Relaxed structures: P63/mmc BN(0001) on P-3m1 La2O3(0001)

9 cells of BN(0001) on 4 of La2O3(0001), with [2-1-10] along [11-20]; the film is strained by +4.5% and +4.5% in the plane and +0.3% along its normal. The learned potential PET-MAD placed the film on the substrate, for up to three pairs of terminations. DFT then relaxed up to 6 Å on each side of the interface, with the rest of the substrate held and the rest of the film rigid, and the same atoms of each slab alone.

The interface (54 B, 24 La, 54 N and 36 O atoms), relaxed in r2SCAN+rVV10:
168
Lattice="7.8482 0 0 -3.9241 6.7967 0 0 0 50.4" pbc="T T F"
O -0.001 2.262 7.24
O 3.923 2.262 7.24
O -1.963 5.66 7.24
O 1.961 5.66 7.24
La 1.959 1.127 7.868
La 5.883 1.127 7.868
La -0.003 4.525 7.868
La 3.921 4.525 7.868
O 0.003 0.007 9.403
O 3.927 0.007 9.403
O -1.959 3.405 9.403
O 1.965 3.405 9.403
La -0.003 2.263 10.898
La 3.921 2.263 10.898
La -1.965 5.662 10.898
La 1.959 5.662 10.898
O 1.964 1.134 11.571
O 5.888 1.134 11.571
O 0.002 4.532 11.571
O 3.926 4.532 11.571
O 0 2.266 13.337
O 3.924 2.266 13.337
O -1.962 5.664 13.337
O 1.962 5.664 13.337
La 1.962 1.133 13.995
La 5.886 1.133 13.995
La 0 4.531 13.995
La 3.924 4.531 13.995
O 0 0 15.486
O 3.924 0 15.486
O -1.962 3.398 15.486
O 1.962 3.398 15.486
La 0 2.266 16.976
La 3.924 2.266 16.976
La -1.962 5.664 16.976
La 1.962 5.664 16.976
O 1.962 1.133 17.634
O 5.886 1.133 17.634
O 0 4.531 17.634
O 3.924 4.531 17.634
O 0.033 2.284 19.394
O 3.893 2.284 19.394
O 1.963 5.628 19.394
O -1.961 5.664 19.63
La 5.887 1.133 20.065
La 1.963 1.192 20.108
La 0.052 4.502 20.107
La 3.874 4.502 20.108
O 1.964 3.399 21.463
O 4.152 0.131 21.629
O 7.625 0.129 21.627
O 5.887 3.14 21.628
La -1.96 5.664 22.939
La -0.019 2.254 23.072
La 3.951 2.252 23.076
La 1.965 5.692 23.075
O 1.965 1.112 23.371
O -0.017 4.543 23.372
O 3.946 4.542 23.373
O 5.894 1.135 24.129
B 5.899 1.135 25.621
N -0.595 1.919 26.061
N 4.546 1.916 26.067
N 1.974 6.37 26.065
B 0.672 1.152 26.209
B 3.277 1.151 26.211
B -0.625 3.399 26.209
B 4.575 3.398 26.211
N -1.948 4.158 26.184
B -1.95 5.667 26.232
B 0.677 5.655 26.209
B 3.272 5.656 26.21
N -3.256 6.422 26.184
N -0.643 6.421 26.186
N 1.975 1.899 26.302
B 1.974 3.402 26.324
N 0.672 4.154 26.301
N 3.277 4.154 26.304
N 0.687 1.136 29.471
N 3.304 1.136 29.469
N 5.92 1.136 29.476
B -0.622 1.891 29.47
B 1.996 1.891 29.469
B 4.614 1.89 29.47
N -0.621 3.402 29.47
N 1.996 3.402 29.473
N 4.612 3.401 29.47
B -1.929 4.156 29.471
B 0.688 4.157 29.47
B 3.304 4.157 29.47
N -1.929 5.667 29.469
N 0.687 5.668 29.47
N 3.303 5.668 29.47
B -3.238 6.423 29.471
B -0.62 6.423 29.47
B 1.995 6.425 29.47
B 0.687 1.137 32.721
B 3.303 1.137 32.721
B 5.919 1.137 32.721
N -0.621 1.892 32.721
N 1.995 1.892 32.721
N 4.611 1.892 32.721
B -0.621 3.402 32.721
B 1.995 3.402 32.721
B 4.611 3.402 32.721
N -1.929 4.157 32.721
N 0.687 4.157 32.721
N 3.303 4.157 32.721
B -1.929 5.668 32.721
B 0.687 5.668 32.721
B 3.303 5.668 32.721
N -3.237 6.423 32.721
N -0.621 6.423 32.721
N 1.995 6.423 32.721
N 0.687 1.137 35.967
N 3.303 1.137 35.967
N 5.919 1.137 35.967
B -0.621 1.892 35.967
B 1.995 1.892 35.967
B 4.611 1.892 35.967
N -0.621 3.402 35.967
N 1.995 3.402 35.967
N 4.611 3.402 35.967
B -1.929 4.157 35.967
B 0.687 4.157 35.967
B 3.303 4.157 35.967
N -1.929 5.668 35.967
N 0.687 5.668 35.967
N 3.303 5.668 35.967
B -3.237 6.423 35.967
B -0.621 6.423 35.967
B 1.995 6.423 35.967
B 0.682 1.134 39.41
B 3.298 1.134 39.41
B 5.914 1.134 39.41
N -0.626 1.889 39.41
N 1.99 1.889 39.41
N 4.606 1.889 39.41
B -0.626 3.399 39.41
B 1.99 3.399 39.41
B 4.606 3.399 39.41
N -1.934 4.155 39.41
N 0.682 4.155 39.41
N 3.298 4.155 39.41
B -1.934 5.665 39.41
B 0.682 5.665 39.41
B 3.298 5.665 39.41
N -3.242 6.42 39.41
N -0.626 6.42 39.41
N 1.99 6.42 39.41
N 0.703 1.139 42.816
N 3.32 1.139 42.816
N 5.936 1.139 42.816
B -0.604 1.894 42.815
B 2.012 1.894 42.815
B 4.628 1.894 42.815
N -0.604 3.405 42.816
N 2.012 3.405 42.816
N 4.628 3.405 42.816
B -1.912 4.16 42.815
B 0.704 4.16 42.815
B 3.32 4.16 42.815
N -1.913 5.67 42.816
N 0.704 5.67 42.816
N 3.32 5.67 42.816
B -3.22 6.426 42.815
B -0.604 6.426 42.815
B 2.012 6.426 42.815

The strained slab of P63/mmc BN(0001) alone (54 B and 54 N atoms), relaxed in r2SCAN+rVV10:
108
Lattice="7.8482 0 0 -3.9241 6.7967 0 0 0 30.24" pbc="T T F"
B 0.702 1.141 6.7
B 3.319 1.141 6.698
B 5.934 1.141 6.701
N -0.606 1.897 6.699
N 2.01 1.895 6.697
N 4.627 1.897 6.698
B -0.605 3.407 6.702
B 2.01 3.406 6.7
B 4.627 3.407 6.7
N -1.913 4.162 6.702
N 0.703 4.163 6.703
N 3.318 4.161 6.698
B -1.914 5.672 6.701
B 0.703 5.673 6.703
B 3.319 5.671 6.703
N -3.221 6.428 6.703
N -0.606 6.427 6.698
N 2.011 6.427 6.703
N 0.7 1.139 10.082
N 3.317 1.139 10.081
N 5.932 1.138 10.082
B -0.608 1.894 10.083
B 2.008 1.894 10.082
B 4.625 1.894 10.084
N -0.607 3.404 10.079
N 2.008 3.404 10.085
N 4.625 3.405 10.086
B -1.915 4.159 10.083
B 0.7 4.16 10.083
B 3.316 4.159 10.083
N -1.915 5.669 10.087
N 0.701 5.671 10.086
N 3.317 5.67 10.081
B -3.223 6.425 10.085
B -0.608 6.426 10.084
B 2.01 6.425 10.083
B 0.689 1.14 13.5
B 3.305 1.14 13.5
B 5.921 1.14 13.5
N -0.619 1.895 13.5
N 1.997 1.895 13.5
N 4.613 1.895 13.5
B -0.619 3.406 13.5
B 1.997 3.406 13.5
B 4.614 3.406 13.5
N -1.927 4.161 13.5
N 0.689 4.161 13.5
N 3.305 4.161 13.5
B -1.927 5.671 13.5
B 0.689 5.671 13.5
B 3.306 5.671 13.5
N -3.235 6.426 13.5
N -0.619 6.426 13.5
N 1.997 6.426 13.5
N 0.689 1.14 16.747
N 3.305 1.14 16.747
N 5.921 1.14 16.747
B -0.619 1.895 16.747
B 1.997 1.895 16.747
B 4.613 1.895 16.747
N -0.619 3.406 16.747
N 1.997 3.406 16.747
N 4.614 3.406 16.747
B -1.927 4.161 16.747
B 0.689 4.161 16.747
B 3.305 4.161 16.747
N -1.927 5.671 16.747
N 0.689 5.671 16.747
N 3.306 5.671 16.747
B -3.235 6.426 16.747
B -0.619 6.426 16.747
B 1.997 6.426 16.747
B 0.684 1.137 20.189
B 3.3 1.137 20.189
B 5.916 1.137 20.189
N -0.624 1.892 20.19
N 1.992 1.892 20.19
N 4.608 1.892 20.19
B -0.624 3.403 20.189
B 1.992 3.403 20.189
B 4.608 3.403 20.189
N -1.932 4.158 20.19
N 0.684 4.158 20.19
N 3.3 4.158 20.19
B -1.932 5.668 20.189
B 0.684 5.668 20.189
B 3.3 5.668 20.189
N -3.24 6.424 20.19
N -0.624 6.424 20.19
N 1.992 6.424 20.19
N 0.706 1.143 23.596
N 3.322 1.143 23.596
N 5.938 1.143 23.596
B -0.602 1.898 23.595
B 2.014 1.898 23.595
B 4.63 1.898 23.595
N -0.602 3.408 23.596
N 2.014 3.408 23.596
N 4.63 3.408 23.596
B -1.91 4.163 23.595
B 0.706 4.163 23.595
B 3.322 4.163 23.595
N -1.91 5.674 23.596
N 0.706 5.674 23.596
N 3.322 5.674 23.596
B -3.218 6.429 23.595
B -0.602 6.429 23.595
B 2.014 6.429 23.595
